Relaxed structures from a DFT study of N at the Σ9 (114)[1-10] symmetric tilt grain boundary in fcc Ir

They can include metastable forms and reference structures, such as a clean host or a free molecule. Learned potentials proposed many of the starting structures, and made any amorphous part.

A periodic cell (Ir200N), relaxed in r2SCAN with the first 36 atoms held:
201
Lattice="10.8752 0 0 5.4376 11.5349 0 0 0 23.2829" pbc="T T T"
Ir 4.758 9.458 0.509
Ir 7.477 9.458 0.509
Ir 10.196 9.458 0.509
Ir 12.914 9.458 0.509
Ir 3.399 4.571 0.567
Ir 6.117 4.571 0.567
Ir 8.836 4.571 0.567
Ir 11.555 4.571 0.567
Ir 0.68 0.226 0.78
Ir 3.399 0.226 0.78
Ir 6.117 0.226 0.78
Ir 8.836 0.226 0.78
Ir 6.117 7.232 1.702
Ir 8.836 7.232 1.702
Ir 11.555 7.232 1.702
Ir 14.274 7.232 1.702
Ir 2.039 2.496 1.785
Ir 4.758 2.496 1.785
Ir 7.477 2.496 1.785
Ir 10.196 2.496 1.785
Ir 4.758 4.405 21.476
Ir 7.477 4.405 21.476
Ir 10.196 4.405 21.476
Ir 12.914 4.405 21.476
Ir 6.117 8.802 21.663
Ir 8.836 8.802 21.663
Ir 11.555 8.802 21.663
Ir 14.274 8.802 21.663
Ir 2.039 1.825 22.407
Ir 4.758 1.825 22.407
Ir 7.477 1.825 22.407
Ir 10.196 1.825 22.407
Ir 4.758 6.691 22.827
Ir 7.477 6.691 22.827
Ir 10.196 6.691 22.827
Ir 12.914 6.691 22.827
Ir 6.119 9.696 2.717
Ir 8.837 9.696 2.718
Ir 11.556 9.696 2.716
Ir 14.275 9.696 2.716
Ir 4.759 5.19 2.88
Ir 7.478 5.192 2.88
Ir 10.196 5.19 2.879
Ir 12.915 5.188 2.879
Ir 0.68 0.719 3.381
Ir 3.397 0.72 3.381
Ir 6.117 0.72 3.382
Ir 8.835 0.72 3.382
Ir 4.76 7.771 3.957
Ir 7.477 7.773 3.957
Ir 10.194 7.771 3.957
Ir 12.915 7.768 3.956
Ir 3.4 3.272 4.175
Ir 6.119 3.273 4.174
Ir 8.837 3.273 4.174
Ir 11.556 3.273 4.175
Ir 7.478 10.386 4.883
Ir 10.201 10.383 4.873
Ir 12.915 10.384 4.884
Ir 15.629 10.382 4.873
Ir 3.4 5.844 5.199
Ir 6.119 5.844 5.202
Ir 8.835 5.845 5.202
Ir 11.554 5.844 5.199
Ir 2.041 1.371 5.619
Ir 4.758 1.367 5.621
Ir 7.478 1.369 5.615
Ir 10.198 1.367 5.621
Ir 11.557 8.448 6.2
Ir 14.274 8.447 6.2
Ir 6.118 8.453 6.202
Ir 8.837 8.454 6.202
Ir 2.039 3.898 6.452
Ir 4.76 3.897 6.452
Ir 7.476 3.891 6.45
Ir 10.193 3.897 6.452
Ir 6.117 10.983 7.123
Ir 8.839 10.983 7.123
Ir 11.557 10.97 7.127
Ir 14.275 10.97 7.126
Ir 4.763 6.533 7.479
Ir 7.478 6.537 7.485
Ir 10.192 6.534 7.48
Ir 12.915 6.531 7.479
Ir 3.411 1.972 7.889
Ir 6.121 1.951 7.896
Ir 8.833 1.95 7.896
Ir 11.543 1.972 7.889
Ir 4.757 9.049 8.511
Ir 10.197 9.05 8.511
Ir 12.915 9.043 8.509
Ir 7.477 9.054 8.512
Ir 3.404 4.594 8.617
Ir 6.122 4.59 8.624
Ir 8.832 4.59 8.624
Ir 11.55 4.593 8.617
Ir 2.042 0.035 9.392
Ir 4.77 0.089 9.426
Ir 7.48 0.09 9.433
Ir 10.189 0.089 9.426
Ir 3.402 7.135 9.826
Ir 6.118 7.122 9.82
Ir 8.836 7.122 9.82
Ir 11.553 7.135 9.826
Ir 7.477 2.737 10.012
Ir 2.038 2.841 10.019
Ir 4.78 2.752 10.002
Ir 10.175 2.752 10.003
Ir 6.102 9.665 10.782
Ir 8.855 9.665 10.782
Ir 11.562 9.695 10.765
Ir 14.271 9.695 10.765
N 2.041 1.05 11.16
Ir 6.122 4.847 11.181
Ir 8.834 4.848 11.181
Ir 3.404 4.881 11.176
Ir 11.551 4.881 11.176
Ir 6.122 2.077 12.149
Ir 8.832 2.078 12.149
Ir 3.453 2.095 12.163
Ir 11.501 2.093 12.163
Ir 4.763 6.958 12.214
Ir 7.478 6.979 12.197
Ir 10.192 6.959 12.214
Ir 12.915 6.995 12.203
Ir 10.23 11.27 12.434
Ir 12.917 11.31 12.41
Ir 15.603 11.27 12.435
Ir 7.479 11.116 12.556
Ir 2.04 4.318 13.347
Ir 4.759 4.302 13.335
Ir 7.478 4.304 13.345
Ir 10.197 4.302 13.335
Ir 6.112 8.999 13.49
Ir 8.844 8.998 13.492
Ir 11.556 9.031 13.452
Ir 14.275 9.03 13.453
Ir 2.039 1.841 14.385
Ir 4.758 1.829 14.358
Ir 7.477 1.834 14.364
Ir 10.195 1.829 14.358
Ir 3.399 6.346 14.522
Ir 11.557 6.346 14.522
Ir 6.124 6.358 14.528
Ir 8.831 6.357 14.528
Ir 10.201 10.817 15.044
Ir 12.915 10.816 15.029
Ir 15.63 10.817 15.044
Ir 7.478 10.828 15.098
Ir 3.402 3.767 15.599
Ir 6.117 3.761 15.599
Ir 8.836 3.761 15.6
Ir 11.551 3.767 15.599
Ir 4.753 8.26 15.834
Ir 10.201 8.26 15.834
Ir 12.915 8.261 15.829
Ir 7.477 8.258 15.851
Ir 0.677 1.156 16.541
Ir 3.401 1.156 16.541
Ir 6.121 1.152 16.538
Ir 8.833 1.152 16.539
Ir 4.758 5.69 16.845
Ir 7.477 5.685 16.847
Ir 10.196 5.69 16.845
Ir 12.915 5.689 16.845
Ir 6.113 10.165 17.286
Ir 8.841 10.165 17.286
Ir 11.557 10.164 17.273
Ir 14.273 10.164 17.273
Ir 2.039 3.093 17.854
Ir 4.76 3.093 17.853
Ir 7.477 3.092 17.851
Ir 10.194 3.093 17.853
Ir 6.115 7.635 18.11
Ir 8.838 7.635 18.11
Ir 11.556 7.634 18.107
Ir 14.272 7.634 18.106
Ir 2.039 0.563 18.788
Ir 4.759 0.564 18.786
Ir 7.477 0.563 18.793
Ir 10.194 0.564 18.786
Ir 3.399 5.013 19.13
Ir 6.117 5.015 19.132
Ir 8.836 5.015 19.132
Ir 11.554 5.013 19.13
Ir 12.915 9.576 19.547
Ir 4.755 9.578 19.552
Ir 7.477 9.578 19.552
Ir 10.199 9.578 19.552
Ir 3.397 2.489 20.162
Ir 6.116 2.49 20.162
Ir 8.835 2.49 20.163
Ir 11.554 2.489 20.162
Ir 12.914 6.949 20.284
Ir 4.755 6.952 20.283
Ir 7.476 6.952 20.283
Ir 10.197 6.952 20.283
Ir 6.117 11.437 21.088
Ir 8.836 11.436 21.088
Ir 11.556 11.436 21.088
Ir 14.273 11.436 21.088

A periodic cell (Ir200N), relaxed in r2SCAN with the first 36 atoms held:
201
Lattice="10.8752 0 0 5.4376 11.5349 0 0 0 23.2829" pbc="T T T"
Ir 4.758 9.458 0.509
Ir 7.477 9.458 0.509
Ir 10.196 9.458 0.509
Ir 12.914 9.458 0.509
Ir 3.399 4.571 0.567
Ir 6.117 4.571 0.567
Ir 8.836 4.571 0.567
Ir 11.555 4.571 0.567
Ir 0.68 0.226 0.78
Ir 3.399 0.226 0.78
Ir 6.117 0.226 0.78
Ir 8.836 0.226 0.78
Ir 6.117 7.232 1.702
Ir 8.836 7.232 1.702
Ir 11.555 7.232 1.702
Ir 14.274 7.232 1.702
Ir 2.039 2.496 1.785
Ir 4.758 2.496 1.785
Ir 7.477 2.496 1.785
Ir 10.196 2.496 1.785
Ir 4.758 4.405 21.476
Ir 7.477 4.405 21.476
Ir 10.196 4.405 21.476
Ir 12.914 4.405 21.476
Ir 6.117 8.802 21.663
Ir 8.836 8.802 21.663
Ir 11.555 8.802 21.663
Ir 14.274 8.802 21.663
Ir 2.039 1.825 22.407
Ir 4.758 1.825 22.407
Ir 7.477 1.825 22.407
Ir 10.196 1.825 22.407
Ir 4.758 6.691 22.827
Ir 7.477 6.691 22.827
Ir 10.196 6.691 22.827
Ir 12.914 6.691 22.827
Ir 6.118 9.701 2.715
Ir 8.836 9.7 2.715
Ir 11.556 9.7 2.716
Ir 14.275 9.7 2.715
Ir 4.761 5.191 2.874
Ir 7.475 5.191 2.874
Ir 10.195 5.197 2.879
Ir 12.916 5.196 2.879
Ir 0.679 0.723 3.381
Ir 3.398 0.722 3.379
Ir 6.117 0.722 3.378
Ir 8.835 0.722 3.38
Ir 4.76 7.774 3.951
Ir 7.476 7.774 3.952
Ir 10.195 7.777 3.953
Ir 12.916 7.777 3.953
Ir 3.4 3.279 4.173
Ir 6.118 3.278 4.173
Ir 8.837 3.279 4.173
Ir 11.556 3.278 4.168
Ir 7.478 10.387 4.881
Ir 10.196 10.389 4.879
Ir 12.916 10.389 4.879
Ir 15.634 10.387 4.881
Ir 11.555 5.849 5.192
Ir 3.4 5.851 5.196
Ir 6.118 5.854 5.199
Ir 8.836 5.851 5.196
Ir 2.041 1.376 5.61
Ir 4.76 1.381 5.607
Ir 7.478 1.381 5.608
Ir 10.198 1.376 5.611
Ir 6.118 8.45 6.2
Ir 8.833 8.45 6.196
Ir 11.556 8.456 6.195
Ir 14.28 8.45 6.195
Ir 2.039 3.905 6.444
Ir 4.758 3.909 6.449
Ir 7.476 3.909 6.449
Ir 10.195 3.904 6.445
Ir 6.119 10.978 7.122
Ir 8.836 10.986 7.124
Ir 11.556 10.988 7.118
Ir 14.277 10.986 7.124
Ir 4.761 6.53 7.483
Ir 7.475 6.53 7.483
Ir 10.19 6.53 7.47
Ir 12.921 6.531 7.471
Ir 3.391 1.985 7.875
Ir 6.117 1.974 7.882
Ir 8.843 1.985 7.875
Ir 11.555 1.968 7.885
Ir 4.763 9.056 8.508
Ir 7.474 9.055 8.508
Ir 10.181 9.058 8.48
Ir 12.931 9.058 8.479
Ir 3.403 4.593 8.631
Ir 6.117 4.591 8.632
Ir 8.832 4.593 8.631
Ir 11.555 4.596 8.623
Ir 2.043 0.122 9.413
Ir 4.757 0.14 9.398
Ir 7.483 0.14 9.399
Ir 10.197 0.122 9.413
Ir 11.556 7.032 9.718
Ir 3.406 7.154 9.838
Ir 8.831 7.155 9.838
Ir 6.118 7.156 9.851
Ir 2.042 2.737 10.005
Ir 4.761 2.74 10.007
Ir 7.474 2.74 10.007
Ir 10.193 2.738 10.005
Ir 6.12 9.751 10.749
Ir 8.838 9.764 10.736
Ir 11.557 9.778 10.656
Ir 14.276 9.764 10.736
Ir 3.402 4.838 11.187
Ir 6.118 4.84 11.182
Ir 8.834 4.839 11.187
Ir 11.556 4.776 11.189
N 11.557 8.239 11.883
Ir 6.118 2.099 12.146
Ir 3.399 2.121 12.154
Ir 8.837 2.122 12.154
Ir 11.556 2.117 12.156
Ir 10.134 6.915 12.243
Ir 12.977 6.913 12.243
Ir 4.77 6.951 12.217
Ir 7.465 6.951 12.22
Ir 7.481 11.329 12.416
Ir 10.191 11.34 12.407
Ir 12.923 11.341 12.406
Ir 15.633 11.329 12.416
Ir 2.044 4.284 13.357
Ir 4.762 4.297 13.354
Ir 7.475 4.298 13.353
Ir 10.193 4.283 13.357
Ir 6.118 9.037 13.417
Ir 8.807 9.089 13.397
Ir 14.304 9.088 13.398
Ir 11.555 9.028 13.677
Ir 2.04 1.82 14.364
Ir 4.76 1.823 14.363
Ir 7.475 1.822 14.363
Ir 10.195 1.82 14.364
Ir 3.403 6.332 14.545
Ir 6.119 6.345 14.537
Ir 8.833 6.333 14.545
Ir 11.556 6.292 14.591
Ir 7.477 10.812 15.03
Ir 10.187 10.816 15.038
Ir 12.924 10.816 15.037
Ir 15.635 10.811 15.03
Ir 3.401 3.749 15.611
Ir 8.834 3.749 15.611
Ir 11.555 3.748 15.612
Ir 6.117 3.753 15.606
Ir 4.759 8.259 15.833
Ir 7.476 8.259 15.833
Ir 10.183 8.248 15.866
Ir 12.927 8.249 15.866
Ir 0.68 1.145 16.539
Ir 3.397 1.155 16.542
Ir 6.118 1.153 16.542
Ir 8.838 1.156 16.542
Ir 4.76 5.682 16.85
Ir 7.475 5.682 16.85
Ir 10.191 5.676 16.865
Ir 12.921 5.676 16.865
Ir 6.118 10.157 17.27
Ir 8.832 10.164 17.275
Ir 11.555 10.167 17.284
Ir 14.278 10.164 17.274
Ir 2.038 3.088 17.862
Ir 4.759 3.086 17.86
Ir 7.476 3.086 17.86
Ir 10.197 3.088 17.862
Ir 6.117 7.629 18.109
Ir 8.832 7.631 18.113
Ir 11.555 7.63 18.114
Ir 14.277 7.63 18.113
Ir 2.039 0.557 18.785
Ir 4.757 0.559 18.787
Ir 7.478 0.559 18.786
Ir 10.196 0.557 18.784
Ir 3.401 5.011 19.137
Ir 6.117 5.006 19.141
Ir 8.834 5.011 19.136
Ir 11.555 5.007 19.144
Ir 4.759 9.573 19.546
Ir 7.476 9.572 19.547
Ir 10.195 9.576 19.549
Ir 12.916 9.576 19.549
Ir 3.397 2.487 20.163
Ir 6.116 2.486 20.165
Ir 8.836 2.487 20.164
Ir 11.554 2.486 20.165
Ir 4.762 6.947 20.287
Ir 7.472 6.947 20.287
Ir 10.193 6.952 20.284
Ir 12.916 6.952 20.284
Ir 6.117 11.435 21.087
Ir 8.836 11.435 21.086
Ir 11.555 11.434 21.088
Ir 14.274 11.435 21.086

A periodic cell (Ir200N), relaxed in r2SCAN with the first 36 atoms held:
201
Lattice="10.8752 0 0 5.4376 11.5349 0 0 0 23.2829" pbc="T T T"
Ir 4.758 9.458 0.509
Ir 7.477 9.458 0.509
Ir 10.196 9.458 0.509
Ir 12.914 9.458 0.509
Ir 3.399 4.571 0.567
Ir 6.117 4.571 0.567
Ir 8.836 4.571 0.567
Ir 11.555 4.571 0.567
Ir 0.68 0.226 0.78
Ir 3.399 0.226 0.78
Ir 6.117 0.226 0.78
Ir 8.836 0.226 0.78
Ir 6.117 7.232 1.702
Ir 8.836 7.232 1.702
Ir 11.555 7.232 1.702
Ir 14.274 7.232 1.702
Ir 2.039 2.496 1.785
Ir 4.758 2.496 1.785
Ir 7.477 2.496 1.785
Ir 10.196 2.496 1.785
Ir 4.758 4.405 21.476
Ir 7.477 4.405 21.476
Ir 10.196 4.405 21.476
Ir 12.914 4.405 21.476
Ir 6.117 8.802 21.663
Ir 8.836 8.802 21.663
Ir 11.555 8.802 21.663
Ir 14.274 8.802 21.663
Ir 2.039 1.825 22.407
Ir 4.758 1.825 22.407
Ir 7.477 1.825 22.407
Ir 10.196 1.825 22.407
Ir 4.758 6.691 22.827
Ir 7.477 6.691 22.827
Ir 10.196 6.691 22.827
Ir 12.914 6.691 22.827
Ir 6.119 9.695 2.718
Ir 8.836 9.695 2.718
Ir 11.556 9.695 2.719
Ir 14.275 9.695 2.719
Ir 4.76 5.193 2.88
Ir 7.477 5.193 2.878
Ir 10.195 5.193 2.88
Ir 12.915 5.191 2.879
Ir 0.678 0.716 3.379
Ir 3.398 0.717 3.38
Ir 6.117 0.718 3.378
Ir 8.835 0.718 3.378
Ir 4.759 7.771 3.96
Ir 7.477 7.769 3.959
Ir 10.196 7.771 3.96
Ir 12.915 7.769 3.958
Ir 3.401 3.273 4.171
Ir 6.119 3.274 4.171
Ir 8.837 3.274 4.171
Ir 11.555 3.273 4.17
Ir 7.478 10.38 4.884
Ir 10.196 10.382 4.883
Ir 12.915 10.381 4.884
Ir 15.634 10.382 4.883
Ir 3.399 5.843 5.199
Ir 6.118 5.846 5.203
Ir 8.836 5.846 5.203
Ir 11.556 5.843 5.199
Ir 2.041 1.369 5.605
Ir 4.76 1.372 5.607
Ir 7.478 1.371 5.605
Ir 10.197 1.372 5.608
Ir 11.556 8.447 6.207
Ir 14.274 8.446 6.207
Ir 6.117 8.45 6.211
Ir 8.838 8.45 6.211
Ir 2.038 3.895 6.449
Ir 4.76 3.896 6.449
Ir 7.476 3.898 6.449
Ir 10.192 3.897 6.448
Ir 6.118 10.977 7.13
Ir 8.837 10.977 7.13
Ir 11.556 10.968 7.133
Ir 14.274 10.969 7.133
Ir 4.762 6.527 7.486
Ir 7.478 6.527 7.49
Ir 10.193 6.526 7.486
Ir 12.915 6.519 7.481
Ir 3.395 1.964 7.874
Ir 6.118 1.954 7.883
Ir 8.836 1.954 7.883
Ir 11.559 1.965 7.875
Ir 12.915 9.037 8.505
Ir 4.758 9.058 8.511
Ir 7.477 9.052 8.513
Ir 10.196 9.057 8.511
Ir 3.401 4.586 8.626
Ir 6.119 4.585 8.625
Ir 8.834 4.585 8.625
Ir 11.552 4.585 8.626
Ir 2.042 0.105 9.426
Ir 4.761 0.11 9.42
Ir 7.48 0.127 9.403
Ir 10.198 0.111 9.42
Ir 3.414 7.108 9.813
Ir 11.54 7.108 9.813
Ir 6.119 7.15 9.843
Ir 8.835 7.151 9.843
Ir 2.04 2.723 9.994
Ir 4.763 2.727 9.994
Ir 7.477 2.735 9.999
Ir 10.192 2.727 9.995
Ir 6.112 9.748 10.761
Ir 8.845 9.748 10.761
Ir 11.535 9.723 10.786
Ir 14.297 9.722 10.787
Ir 3.411 4.783 11.18
Ir 6.124 4.827 11.176
Ir 8.831 4.827 11.177
Ir 11.544 4.784 11.18
N 12.916 8.765 12.079
Ir 3.39 2.167 12.163
Ir 6.1 2.201 12.161
Ir 8.854 2.201 12.161
Ir 11.565 2.17 12.164
Ir 12.915 6.798 12.159
Ir 4.786 6.906 12.209
Ir 10.169 6.907 12.209
Ir 7.478 6.951 12.207
Ir 7.479 11.339 12.422
Ir 10.188 11.394 12.397
Ir 15.645 11.395 12.397
Ir 12.916 11.524 12.355
Ir 2.04 4.299 13.357
Ir 4.766 4.318 13.364
Ir 7.477 4.33 13.363
Ir 10.19 4.318 13.364
Ir 6.117 9.038 13.418
Ir 8.836 9.036 13.42
Ir 11.482 9 13.527
Ir 14.347 8.999 13.529
Ir 2.039 1.797 14.363
Ir 4.754 1.826 14.363
Ir 7.477 1.835 14.357
Ir 10.199 1.825 14.363
Ir 6.12 6.362 14.537
Ir 8.835 6.362 14.537
Ir 3.398 6.335 14.555
Ir 11.556 6.335 14.555
Ir 7.478 10.806 15.028
Ir 10.2 10.808 15.008
Ir 12.915 10.838 15.011
Ir 15.629 10.807 15.008
Ir 3.396 3.755 15.606
Ir 6.118 3.756 15.61
Ir 8.835 3.756 15.61
Ir 11.558 3.755 15.606
Ir 4.758 8.268 15.844
Ir 7.477 8.267 15.839
Ir 10.196 8.268 15.843
Ir 12.915 8.271 15.854
Ir 0.68 1.155 16.541
Ir 3.398 1.154 16.541
Ir 6.115 1.159 16.537
Ir 8.839 1.159 16.538
Ir 4.76 5.692 16.851
Ir 7.477 5.686 16.854
Ir 10.194 5.691 16.851
Ir 12.915 5.683 16.86
Ir 6.116 10.165 17.268
Ir 8.838 10.165 17.268
Ir 11.556 10.173 17.267
Ir 14.273 10.173 17.267
Ir 2.039 3.093 17.859
Ir 4.758 3.088 17.856
Ir 7.477 3.088 17.857
Ir 10.195 3.088 17.857
Ir 6.123 7.634 18.114
Ir 8.829 7.634 18.114
Ir 11.553 7.638 18.105
Ir 14.274 7.638 18.105
Ir 2.039 0.559 18.782
Ir 4.759 0.561 18.784
Ir 7.477 0.562 18.783
Ir 10.196 0.56 18.783
Ir 3.398 5.012 19.138
Ir 6.116 5.013 19.132
Ir 8.837 5.013 19.131
Ir 11.555 5.012 19.138
Ir 4.757 9.578 19.545
Ir 7.477 9.575 19.543
Ir 10.196 9.578 19.545
Ir 12.914 9.578 19.546
Ir 3.398 2.489 20.164
Ir 6.116 2.489 20.164
Ir 8.835 2.489 20.164
Ir 11.554 2.489 20.164
Ir 7.476 6.947 20.29
Ir 4.759 6.952 20.283
Ir 10.194 6.952 20.283
Ir 12.914 6.957 20.279
Ir 6.117 11.437 21.084
Ir 8.836 11.437 21.084
Ir 11.555 11.436 21.085
Ir 14.274 11.436 21.084

A periodic cell (Ir200N), relaxed in r2SCAN with the first 36 atoms held:
201
Lattice="10.8752 0 0 5.4376 11.5349 0 0 0 23.2829" pbc="T T T"
Ir 4.758 9.458 0.509
Ir 7.477 9.458 0.509
Ir 10.196 9.458 0.509
Ir 12.914 9.458 0.509
Ir 3.399 4.571 0.567
Ir 6.117 4.571 0.567
Ir 8.836 4.571 0.567
Ir 11.555 4.571 0.567
Ir 0.68 0.226 0.78
Ir 3.399 0.226 0.78
Ir 6.117 0.226 0.78
Ir 8.836 0.226 0.78
Ir 6.117 7.232 1.702
Ir 8.836 7.232 1.702
Ir 11.555 7.232 1.702
Ir 14.274 7.232 1.702
Ir 2.039 2.496 1.785
Ir 4.758 2.496 1.785
Ir 7.477 2.496 1.785
Ir 10.196 2.496 1.785
Ir 4.758 4.405 21.476
Ir 7.477 4.405 21.476
Ir 10.196 4.405 21.476
Ir 12.914 4.405 21.476
Ir 6.117 8.802 21.663
Ir 8.836 8.802 21.663
Ir 11.555 8.802 21.663
Ir 14.274 8.802 21.663
Ir 2.039 1.825 22.407
Ir 4.758 1.825 22.407
Ir 7.477 1.825 22.407
Ir 10.196 1.825 22.407
Ir 4.758 6.691 22.827
Ir 7.477 6.691 22.827
Ir 10.196 6.691 22.827
Ir 12.914 6.691 22.827
Ir 6.118 9.689 2.721
Ir 8.838 9.687 2.722
Ir 11.556 9.687 2.722
Ir 14.273 9.687 2.722
Ir 4.759 5.186 2.88
Ir 7.477 5.186 2.879
Ir 10.196 5.185 2.88
Ir 12.915 5.185 2.88
Ir 0.679 0.711 3.378
Ir 3.397 0.709 3.38
Ir 6.116 0.71 3.38
Ir 8.836 0.709 3.38
Ir 4.758 7.758 3.959
Ir 7.477 7.758 3.959
Ir 10.196 7.759 3.96
Ir 12.915 7.759 3.96
Ir 3.401 3.263 4.172
Ir 6.119 3.263 4.172
Ir 8.837 3.263 4.171
Ir 11.556 3.263 4.173
Ir 7.477 10.371 4.885
Ir 10.195 10.371 4.884
Ir 12.916 10.372 4.884
Ir 15.635 10.371 4.885
Ir 3.399 5.831 5.2
Ir 6.118 5.832 5.201
Ir 8.836 5.831 5.2
Ir 11.555 5.831 5.201
Ir 2.041 1.359 5.608
Ir 4.761 1.358 5.613
Ir 7.477 1.358 5.613
Ir 10.196 1.359 5.608
Ir 6.118 8.436 6.206
Ir 8.838 8.437 6.206
Ir 11.556 8.437 6.206
Ir 14.273 8.437 6.206
Ir 2.04 3.881 6.452
Ir 4.759 3.882 6.452
Ir 7.474 3.882 6.452
Ir 10.194 3.881 6.451
Ir 6.119 10.958 7.134
Ir 8.841 10.959 7.138
Ir 11.556 10.958 7.142
Ir 14.271 10.96 7.139
Ir 4.759 6.511 7.484
Ir 7.477 6.511 7.484
Ir 10.196 6.508 7.486
Ir 12.916 6.509 7.486
Ir 3.397 1.938 7.886
Ir 6.118 1.937 7.89
Ir 8.838 1.939 7.886
Ir 11.556 1.933 7.888
Ir 4.758 9.032 8.509
Ir 7.477 9.032 8.509
Ir 10.193 9.03 8.512
Ir 12.918 9.029 8.512
Ir 3.4 4.567 8.623
Ir 6.117 4.571 8.627
Ir 8.834 4.567 8.623
Ir 11.555 4.559 8.619
Ir 2.039 0.086 9.44
Ir 10.201 0.086 9.439
Ir 4.751 0.087 9.461
Ir 7.49 0.087 9.462
Ir 3.397 7.118 9.831
Ir 6.118 7.127 9.83
Ir 8.839 7.119 9.831
Ir 11.555 7.11 9.828
Ir 2.039 2.718 9.999
Ir 4.761 2.718 9.997
Ir 7.474 2.718 9.997
Ir 10.196 2.718 9.999
Ir 11.558 9.664 10.749
Ir 6.12 9.702 10.754
Ir 8.831 9.672 10.772
Ir 14.284 9.672 10.771
Ir 3.403 4.817 11.172
Ir 6.118 4.84 11.175
Ir 8.833 4.817 11.171
Ir 11.556 4.805 11.168
Ir 3.38 2.22 12.169
Ir 8.855 2.223 12.17
Ir 11.555 2.162 12.169
Ir 6.118 2.279 12.182
Ir 4.761 6.948 12.194
Ir 7.474 6.947 12.194
Ir 10.183 6.896 12.19
Ir 12.927 6.897 12.192
Ir 10.172 11.476 12.223
Ir 12.941 11.475 12.226
Ir 7.482 11.364 12.354
Ir 15.632 11.365 12.352
Ir 2.039 4.322 13.36
Ir 4.757 4.348 13.361
Ir 7.479 4.348 13.361
Ir 10.197 4.322 13.36
Ir 11.554 8.76 13.404
Ir 6.117 9.099 13.387
Ir 8.811 8.964 13.464
Ir 14.297 8.964 13.463
N 11.555 10.707 13.525
Ir 2.04 1.83 14.362
Ir 10.194 1.83 14.362
Ir 4.755 1.877 14.365
Ir 7.48 1.876 14.364
Ir 3.399 6.378 14.531
Ir 6.118 6.377 14.532
Ir 8.836 6.379 14.531
Ir 11.555 6.328 14.554
Ir 7.491 10.813 14.996
Ir 15.62 10.813 14.996
Ir 10.148 10.866 15.016
Ir 12.964 10.866 15.017
Ir 11.555 3.748 15.615
Ir 3.392 3.779 15.614
Ir 6.117 3.783 15.615
Ir 8.842 3.779 15.614
Ir 4.757 8.279 15.835
Ir 7.477 8.278 15.835
Ir 10.198 8.279 15.843
Ir 12.911 8.279 15.843
Ir 0.68 1.153 16.536
Ir 3.395 1.161 16.538
Ir 6.117 1.188 16.544
Ir 8.84 1.161 16.538
Ir 12.914 5.696 16.85
Ir 4.758 5.703 16.852
Ir 7.477 5.702 16.853
Ir 10.197 5.695 16.85
Ir 6.118 10.171 17.258
Ir 8.836 10.18 17.269
Ir 11.555 10.182 17.287
Ir 14.275 10.18 17.269
Ir 2.039 3.096 17.855
Ir 4.755 3.1 17.856
Ir 7.48 3.1 17.857
Ir 10.196 3.096 17.855
Ir 6.116 7.646 18.106
Ir 11.554 7.648 18.108
Ir 14.272 7.65 18.108
Ir 8.836 7.65 18.107
Ir 2.039 0.565 18.783
Ir 4.758 0.572 18.785
Ir 7.477 0.572 18.785
Ir 10.196 0.565 18.784
Ir 3.398 5.015 19.137
Ir 6.117 5.019 19.133
Ir 8.837 5.015 19.137
Ir 11.555 5.02 19.137
Ir 4.765 9.579 19.549
Ir 7.471 9.579 19.55
Ir 10.195 9.586 19.541
Ir 12.915 9.586 19.54
Ir 3.397 2.492 20.165
Ir 6.116 2.493 20.164
Ir 8.836 2.492 20.165
Ir 11.554 2.492 20.164
Ir 4.756 6.955 20.281
Ir 7.477 6.956 20.281
Ir 10.194 6.96 20.28
Ir 12.914 6.959 20.28
Ir 6.118 11.437 21.079
Ir 8.837 11.437 21.085
Ir 11.556 11.441 21.087
Ir 14.274 11.437 21.086
